Relaxed structures: Pm-3m ScPt3(110) on Im-3m W(111)

4 cells of ScPt3(110) on 5 of W(111), with [001] along [1-21]; the film is strained by −0.6% and −2.6% in the plane and +1.9% along its normal. The learned potential PET-MAD placed the film on the substrate, for up to three pairs of terminations. DFT then relaxed up to 6 Å on each side of the interface, with the rest of the substrate held and the rest of the film rigid, and the same atoms of each slab alone.

The interface (60 Pt, 20 Sc and 65 W atoms), relaxed in r2SCAN+rVV10:
145
Lattice="0 7.7376 0 -11.1682 -3.8688 0 0 0 38.4" pbc="T T F"
W -8.93 -0.004 6.814
W -4.463 -0.004 6.814
W -11.163 3.865 6.814
W -6.696 3.865 6.814
W -2.229 3.865 6.814
W -8.928 -2.583 7.544
W -11.162 1.286 7.544
W -6.694 1.286 7.544
W -2.227 1.286 7.544
W -4.461 5.154 7.544
W -11.164 -1.295 8.331
W -6.697 -1.295 8.331
W -8.93 2.573 8.331
W -4.463 2.573 8.331
W -2.229 6.442 8.331
W -8.931 -0.002 9.301
W -4.463 -0.002 9.301
W -11.164 3.867 9.301
W -6.697 3.867 9.301
W -2.23 3.867 9.301
W -8.932 -2.581 10.217
W -11.165 1.288 10.217
W -6.698 1.288 10.217
W -2.231 1.288 10.217
W -4.464 5.157 10.217
W -11.166 -1.29 11.127
W -6.699 -1.29 11.127
W -8.933 2.579 11.127
W -4.465 2.579 11.127
W -2.232 6.447 11.127
W -8.935 0 12.05
W -4.467 0 12.05
W 0 0 12.05
W -6.701 3.869 12.05
W -2.234 3.869 12.05
W -8.929 -2.571 12.945
W -6.689 1.291 12.974
W -2.244 1.289 12.981
W -4.466 5.156 12.992
W -0.005 5.165 12.953
W -8.932 2.583 13.833
W -0.004 2.579 13.841
W -6.692 -1.286 13.865
W -4.464 2.568 13.882
W -2.236 6.448 13.875
W -8.929 0.019 14.759
W -4.465 -0.022 14.834
W -0.005 0.014 14.769
W -6.696 3.877 14.787
W -2.231 3.872 14.794
W -8.943 -2.58 15.634
W -2.232 1.248 15.743
W -11.152 1.282 15.669
W -6.701 1.256 15.725
W -4.468 5.131 15.762
W -11.126 -1.271 16.524
W -8.956 2.618 16.508
W -6.759 -1.275 16.592
W -4.469 2.566 16.576
W -2.184 6.455 16.603
W -9.007 0.061 17.378
W -6.782 3.796 17.375
W -2.142 3.785 17.384
W -11.082 3.887 17.414
W -4.478 -0.092 17.538
Pt -8.777 -2.335 18.437
Pt -0.297 5.453 18.573
Pt -5.867 1.823 18.817
Pt -3.167 1.849 18.849
Pt -5.854 -2.019 18.936
Pt -3.193 5.69 18.919
Pt -8.602 1.998 19
Pt -0.456 1.993 18.994
Sc -1.724 -0.171 20.229
Pt -10.013 -0.116 20.189
Pt -10.179 3.784 20.201
Sc -7.322 -0.166 20.252
Pt -4.516 -0.088 20.318
Pt -4.527 3.75 20.335
Sc -7.306 3.834 20.446
Sc -1.74 3.823 20.462
Pt -8.739 -2.033 21.707
Pt -8.71 1.835 21.73
Pt -5.937 1.801 21.7
Pt -3.105 1.803 21.709
Pt -0.328 1.832 21.735
Pt -3.129 5.716 21.748
Pt -0.301 5.707 21.686
Pt -5.911 -2.021 21.751
Sc -10.101 -0.098 23.149
Pt -7.319 -0.106 23.144
Pt -1.722 -0.109 23.14
Sc -4.52 3.746 23.144
Sc -4.519 -0.086 23.202
Sc -10.107 3.763 23.156
Pt -7.315 3.767 23.175
Pt -1.72 3.77 23.179
Pt -8.707 -2.036 24.575
Pt -5.915 -2.036 24.575
Pt -8.707 1.833 24.575
Pt -5.915 1.833 24.575
Pt -3.123 1.833 24.575
Pt -0.33 1.833 24.575
Pt -3.123 5.702 24.575
Pt -0.33 5.702 24.575
Pt -10.103 -0.102 26.006
Sc -7.311 -0.102 26.006
Pt -4.519 -0.102 26.006
Sc -1.726 -0.102 26.006
Pt -10.103 3.767 26.006
Sc -7.311 3.767 26.006
Pt -4.519 3.767 26.006
Sc -1.726 3.767 26.006
Pt -8.702 -2.035 27.418
Pt -5.916 -2.035 27.418
Pt -8.702 1.834 27.418
Pt -5.916 1.833 27.418
Pt -3.118 1.833 27.418
Pt -0.332 1.834 27.418
Pt -3.118 5.702 27.418
Pt -0.332 5.702 27.418
Sc -10.101 -0.101 28.827
Sc -4.517 -0.101 28.827
Sc -10.101 3.768 28.827
Sc -4.517 3.768 28.827
Pt -7.308 -0.1 28.874
Pt -1.724 -0.1 28.874
Pt -7.308 3.769 28.874
Pt -1.724 3.769 28.874
Pt -8.68 -2.034 30.347
Pt -5.934 -2.033 30.35
Pt -8.68 1.835 30.347
Pt -5.934 1.836 30.35
Pt -3.096 1.835 30.347
Pt -0.35 1.836 30.35
Pt -3.096 5.704 30.347
Pt -0.35 5.704 30.35
Pt -10.098 -0.098 31.529
Pt -4.514 -0.098 31.529
Pt -10.098 3.771 31.529
Pt -4.514 3.771 31.529
Sc -7.308 -0.099 31.611
Sc -1.724 -0.099 31.611
Sc -7.308 3.77 31.611
Sc -1.724 3.77 31.611

The strained slab of Pm-3m ScPt3(110) alone (60 Pt and 20 Sc atoms), relaxed in r2SCAN+rVV10:
80
Lattice="0 7.7376 0 -11.1682 -3.8688 0 0 0 25.92" pbc="T T F"
Pt -8.67 -2.025 6.642
Pt -5.928 -2.041 6.642
Pt -8.67 1.843 6.642
Pt -5.928 1.828 6.642
Pt -3.086 1.843 6.642
Pt -0.344 1.828 6.642
Pt -3.086 5.712 6.642
Pt -0.344 5.697 6.642
Sc -7.3 -0.099 7.924
Sc -1.716 -0.099 7.924
Sc -7.3 3.77 7.924
Sc -1.716 3.77 7.924
Pt -10.092 -0.099 7.997
Pt -4.508 -0.099 7.997
Pt -10.092 3.77 7.997
Pt -4.508 3.77 7.997
Pt -8.704 -2.035 9.413
Pt -5.898 -2.032 9.413
Pt -8.704 1.834 9.413
Pt -5.898 1.837 9.413
Pt -3.12 1.834 9.413
Pt -0.314 1.837 9.413
Pt -3.12 5.703 9.413
Pt -0.314 5.706 9.413
Sc -10.094 -0.099 10.824
Pt -7.302 -0.099 10.819
Sc -4.51 -0.099 10.824
Pt -1.718 -0.099 10.819
Sc -10.094 3.77 10.824
Pt -7.302 3.77 10.819
Sc -4.51 3.77 10.824
Pt -1.718 3.77 10.819
Pt -8.698 -2.033 12.232
Pt -5.906 -2.033 12.232
Pt -8.698 1.835 12.232
Pt -5.906 1.836 12.232
Pt -3.114 1.835 12.232
Pt -0.322 1.835 12.232
Pt -3.114 5.704 12.232
Pt -0.322 5.704 12.232
Pt -10.094 -0.099 13.663
Sc -7.302 -0.099 13.663
Pt -4.51 -0.099 13.663
Sc -1.718 -0.099 13.663
Pt -10.094 3.77 13.663
Sc -7.302 3.77 13.663
Pt -4.51 3.77 13.663
Sc -1.718 3.77 13.663
Pt -8.693 -2.032 15.075
Pt -5.908 -2.033 15.075
Pt -8.693 1.836 15.075
Pt -5.908 1.836 15.075
Pt -3.109 1.836 15.075
Pt -0.324 1.836 15.075
Pt -3.109 5.705 15.075
Pt -0.324 5.705 15.075
Sc -10.093 -0.098 16.483
Pt -7.3 -0.097 16.53
Sc -4.509 -0.098 16.483
Pt -1.716 -0.097 16.53
Sc -10.093 3.771 16.483
Pt -7.3 3.772 16.53
Sc -4.509 3.771 16.483
Pt -1.716 3.772 16.53
Pt -8.671 -2.031 18.004
Pt -5.926 -2.03 18.006
Pt -8.671 1.838 18.004
Pt -5.926 1.838 18.006
Pt -3.087 1.838 18.004
Pt -0.342 1.838 18.006
Pt -3.087 5.707 18.004
Pt -0.342 5.707 18.006
Pt -10.089 -0.095 19.185
Pt -4.505 -0.095 19.185
Pt -10.089 3.774 19.185
Pt -4.505 3.774 19.185
Sc -7.299 -0.096 19.268
Sc -1.715 -0.096 19.268
Sc -7.299 3.773 19.268
Sc -1.715 3.773 19.268

The interface (60 Pt, 20 Sc and 65 W atoms), relaxed in r2SCAN+rVV10:
145
Lattice="0 7.7376 0 -11.1682 -3.8688 0 0 0 38.4" pbc="T T F"
W -8.93 -0.004 6.789
W -4.463 -0.004 6.789
W -11.163 3.865 6.789
W -6.696 3.865 6.789
W -2.229 3.865 6.789
W -8.928 -2.583 7.519
W -11.162 1.286 7.519
W -6.694 1.286 7.519
W -2.227 1.286 7.519
W -4.461 5.154 7.519
W -11.164 -1.295 8.307
W -6.697 -1.295 8.307
W -8.93 2.573 8.307
W -4.463 2.573 8.307
W -2.229 6.442 8.307
W -8.931 -0.002 9.277
W -4.463 -0.002 9.277
W -11.164 3.867 9.277
W -6.697 3.867 9.277
W -2.23 3.867 9.277
W -8.932 -2.581 10.192
W -11.165 1.288 10.192
W -6.698 1.288 10.192
W -2.231 1.288 10.192
W -4.464 5.157 10.192
W -11.166 -1.29 11.102
W -6.699 -1.29 11.102
W -8.933 2.579 11.102
W -4.465 2.579 11.102
W -2.232 6.447 11.102
W -8.935 0 12.025
W -4.467 0 12.025
W 0 0 12.025
W -6.701 3.869 12.025
W -2.234 3.869 12.025
W -6.709 1.284 12.933
W -2.225 1.287 12.934
W -4.464 5.169 12.917
W -8.935 -2.575 12.962
W 0.001 5.161 12.962
W -6.703 -1.288 13.846
W -4.466 2.574 13.781
W -2.227 6.451 13.845
W -11.159 -1.289 13.852
W -8.943 2.581 13.851
W -4.466 0.003 14.737
W -6.694 3.87 14.729
W -2.239 3.869 14.733
W -11.153 -3.856 14.776
W -8.949 0.01 14.774
W -4.466 5.155 15.624
W -6.721 1.275 15.665
W -2.215 1.271 15.667
W -8.897 -2.601 15.752
W -0.033 5.139 15.752
W -4.468 2.542 16.405
W -6.675 -1.272 16.526
W -2.257 6.468 16.531
W -8.867 2.603 16.568
W -0.063 2.602 16.571
W -9.005 -0.061 17.418
W -11.099 3.804 17.421
W -6.429 3.857 17.362
W -2.508 3.859 17.357
W -4.473 -0.008 17.468
Pt -4.465 5.448 18.548
Pt -10.07 -1.996 18.865
Sc -7.161 1.631 18.919
Sc -1.771 1.635 18.922
Pt -10.036 1.877 18.864
Pt -4.465 2.043 18.939
Sc -7.373 -1.98 19.166
Sc -1.567 5.755 19.173
Pt -8.653 -0.06 20.338
Pt -5.803 -0.121 20.323
Pt -3.131 -0.122 20.323
Pt -0.282 -0.059 20.339
Pt -8.668 3.74 20.333
Pt -0.266 3.744 20.336
Pt -5.936 3.808 20.299
Pt -3 3.804 20.304
Sc -10.042 -2.03 21.8
Pt -7.258 -2.021 21.832
Sc -10.063 1.84 21.803
Pt -7.248 1.836 21.776
Pt -1.689 1.836 21.776
Sc -4.47 1.861 21.816
Sc -4.468 5.678 21.763
Pt -1.682 5.719 21.833
Pt -8.658 -0.08 23.218
Pt -5.862 -0.103 23.219
Pt -3.076 -0.094 23.223
Pt -0.282 -0.086 23.22
Pt -8.65 3.769 23.22
Pt -5.864 3.771 23.214
Pt -3.077 3.775 23.211
Pt -0.287 3.764 23.22
Pt -10.054 -2.029 24.634
Sc -7.262 -2.029 24.634
Pt -10.054 1.84 24.634
Sc -7.262 1.84 24.634
Pt -4.47 1.84 24.634
Sc -1.677 1.84 24.634
Pt -4.47 5.709 24.634
Sc -1.677 5.709 24.634
Pt -8.658 -0.095 26.065
Pt -5.866 -0.095 26.065
Pt -3.074 -0.094 26.065
Pt -0.281 -0.095 26.065
Pt -8.658 3.774 26.065
Pt -5.866 3.774 26.065
Pt -3.074 3.774 26.065
Pt -0.281 3.774 26.065
Sc -10.052 -2.03 27.466
Pt -7.261 -2.028 27.472
Sc -10.052 1.839 27.466
Pt -7.261 1.841 27.472
Sc -4.468 1.839 27.466
Pt -1.677 1.841 27.472
Sc -4.468 5.708 27.466
Pt -1.677 5.71 27.472
Pt -8.656 -0.094 28.867
Pt -5.86 -0.094 28.865
Pt -3.072 -0.094 28.867
Pt -0.276 -0.093 28.865
Pt -8.656 3.775 28.867
Pt -5.86 3.775 28.865
Pt -3.072 3.775 28.867
Pt -0.276 3.775 28.865
Pt -10.049 -2.027 30.287
Pt -10.049 1.842 30.287
Pt -4.465 1.842 30.287
Pt -4.465 5.711 30.287
Sc -7.257 -2.029 30.358
Sc -7.257 1.84 30.358
Sc -1.673 1.84 30.358
Sc -1.673 5.709 30.358
Pt -8.628 -0.093 31.645
Pt -5.879 -0.094 31.644
Pt -3.044 -0.093 31.645
Pt -0.295 -0.094 31.644
Pt -8.628 3.776 31.645
Pt -5.879 3.775 31.644
Pt -3.044 3.776 31.645
Pt -0.295 3.775 31.644

The strained slab of Pm-3m ScPt3(110) alone (60 Pt and 20 Sc atoms), relaxed in r2SCAN+rVV10:
80
Lattice="0 7.7376 0 -11.1682 -3.8688 0 0 0 25.92" pbc="T T F"
Sc -7.272 -2.034 6.645
Sc -7.272 1.834 6.645
Sc -1.688 1.834 6.645
Sc -1.688 5.703 6.645
Pt -10.064 -2.034 6.742
Pt -10.064 1.834 6.742
Pt -4.479 1.835 6.742
Pt -4.48 5.703 6.742
Pt -8.642 -0.101 7.901
Pt -5.902 -0.1 7.9
Pt -3.058 -0.101 7.901
Pt -0.318 -0.1 7.9
Pt -8.642 3.768 7.901
Pt -5.902 3.769 7.9
Pt -3.058 3.768 7.901
Pt -0.318 3.769 7.9
Sc -10.064 -2.035 9.427
Pt -7.272 -2.035 9.39
Sc -10.064 1.834 9.427
Pt -7.272 1.834 9.39
Sc -4.48 1.834 9.427
Pt -1.688 1.834 9.39
Sc -4.48 5.703 9.427
Pt -1.688 5.703 9.39
Pt -8.664 -0.103 10.835
Pt -5.881 -0.098 10.835
Pt -3.08 -0.103 10.835
Pt -0.297 -0.098 10.835
Pt -8.664 3.766 10.835
Pt -5.881 3.771 10.835
Pt -3.08 3.766 10.835
Pt -0.296 3.771 10.835
Pt -10.065 -2.035 12.256
Sc -7.273 -2.035 12.256
Pt -10.065 1.834 12.256
Sc -7.273 1.834 12.256
Pt -4.481 1.834 12.256
Sc -1.689 1.834 12.256
Pt -4.481 5.702 12.256
Sc -1.689 5.702 12.256
Pt -8.669 -0.101 13.687
Pt -5.877 -0.101 13.687
Pt -3.085 -0.101 13.687
Pt -0.293 -0.101 13.687
Pt -8.669 3.768 13.687
Pt -5.877 3.768 13.687
Pt -3.085 3.768 13.687
Pt -0.293 3.768 13.687
Sc -10.063 -2.036 15.089
Pt -7.272 -2.034 15.094
Sc -10.063 1.833 15.089
Pt -7.272 1.835 15.094
Sc -4.479 1.833 15.089
Pt -1.688 1.835 15.094
Sc -4.479 5.701 15.089
Pt -1.688 5.703 15.094
Pt -8.667 -0.1 16.489
Pt -5.871 -0.1 16.488
Pt -3.083 -0.1 16.489
Pt -0.287 -0.1 16.488
Pt -8.667 3.769 16.489
Pt -5.871 3.769 16.488
Pt -3.083 3.769 16.489
Pt -0.287 3.769 16.488
Pt -10.061 -2.033 17.909
Pt -10.061 1.836 17.909
Pt -4.477 1.836 17.909
Pt -4.477 5.705 17.909
Sc -7.269 -2.035 17.98
Sc -7.269 1.834 17.98
Sc -1.685 1.834 17.98
Sc -1.685 5.703 17.98
Pt -8.639 -0.099 19.267
Pt -5.89 -0.1 19.267
Pt -3.055 -0.099 19.267
Pt -0.306 -0.1 19.267
Pt -8.639 3.77 19.267
Pt -5.89 3.769 19.267
Pt -3.055 3.77 19.267
Pt -0.306 3.769 19.267
